Relaxed crystal structures

YCuAs2 (P4/nmm), relaxed in optB86b-vdW:
{"group": "P4/nmm", "origin": 2, "cell": {"a": 3.889, "c": 9.804}, "sites": [["Y", "2c", 0.25, 0.25, 0.2636], ["Cu", "2a", 0.75, 0.25, 0], ["As", "2b", 0.75, 0.25, 0.5], ["As", "2c", 0.25, 0.25, 0.8393]]}

Y2InSn3 (Cmmm), relaxed in optB86b-vdW:
{"group": "Cmmm", "cell": {"a": 4.357, "b": 15.306, "c": 4.581}, "sites": [["Y", "4i", 0, 0.3504, 0], ["In", "2c", 0.5, 0, 0.5], ["Sn", "2a", 0, 0, 0], ["Sn", "4j", 0, 0.1783, 0.5]]}

Y2InSn3 (Amm2), relaxed in optB86b-vdW:
{"group": "Amm2", "cell": {"a": 4.324, "b": 4.458, "c": 15.982}, "sites": [["Y", "2a", 0, 0, 0.099], ["Y", "2b", 0.5, 0, 0.9104], ["In", "2a", 0, 0, 0.7516], ["Sn", "2b", 0.5, 0, 0.2569], ["Sn", "2a", 0, 0, 0.4358], ["Sn", "2b", 0.5, 0, 0.5713]]}

Y2ZnTe (Cmcm), relaxed in optB86b-vdW:
{"group": "Cmcm", "cell": {"a": 4.183, "b": 23.376, "c": 4.262}, "sites": [["Y", "4c", 0, 0.0625, 0.25], ["Y", "4c", 0, 0.3335, 0.25], ["Zn", "4c", 0, 0.4621, 0.25], ["Te", "4c", 0, 0.1956, 0.25]]}

Y2ZnTe (R-3m), relaxed in optB86b-vdW:
{"group": "R-3m", "cell": {"a": 4.073, "c": 22.392}, "sites": [["Zn", "3a", 0, 0, 0], ["Te", "3b", 0, 0, 0.5], ["Y", "6c", 0, 0, 0.254]]}

Y3Mg2Ru (Cmmm), relaxed in optB86b-vdW:
{"group": "Cmmm", "cell": {"a": 4.993, "b": 14.837, "c": 7.869}, "sites": [["Y", "4k", 0, 0, 0.2792], ["Y", "8n", 0, 0.3246, 0.2889], ["Mg", "2b", 0.5, 0, 0], ["Mg", "2c", 0.5, 0, 0.5], ["Mg", "4i", 0, 0.1659, 0], ["Ru", "4j", 0, 0.1603, 0.5]]}

Y3Mg2Ru (P4/mmm), relaxed in optB86b-vdW:
{"group": "P4/mmm", "cell": {"a": 3.446, "c": 12.479}, "sites": [["Ru", "1a", 0, 0, 0], ["Y", "2h", 0.5, 0.5, 0.1295], ["Y", "1d", 0.5, 0.5, 0.5], ["Mg", "2g", 0, 0, 0.3217]]}

YAgSb2 (P4/nmm), relaxed in optB86b-vdW:
{"group": "P4/nmm", "origin": 2, "cell": {"a": 4.304, "c": 10.408}, "sites": [["Y", "2c", 0.25, 0.25, 0.2643], ["Ag", "2a", 0.75, 0.25, 0], ["Sb", "2b", 0.75, 0.25, 0.5], ["Sb", "2c", 0.25, 0.25, 0.8151]]}
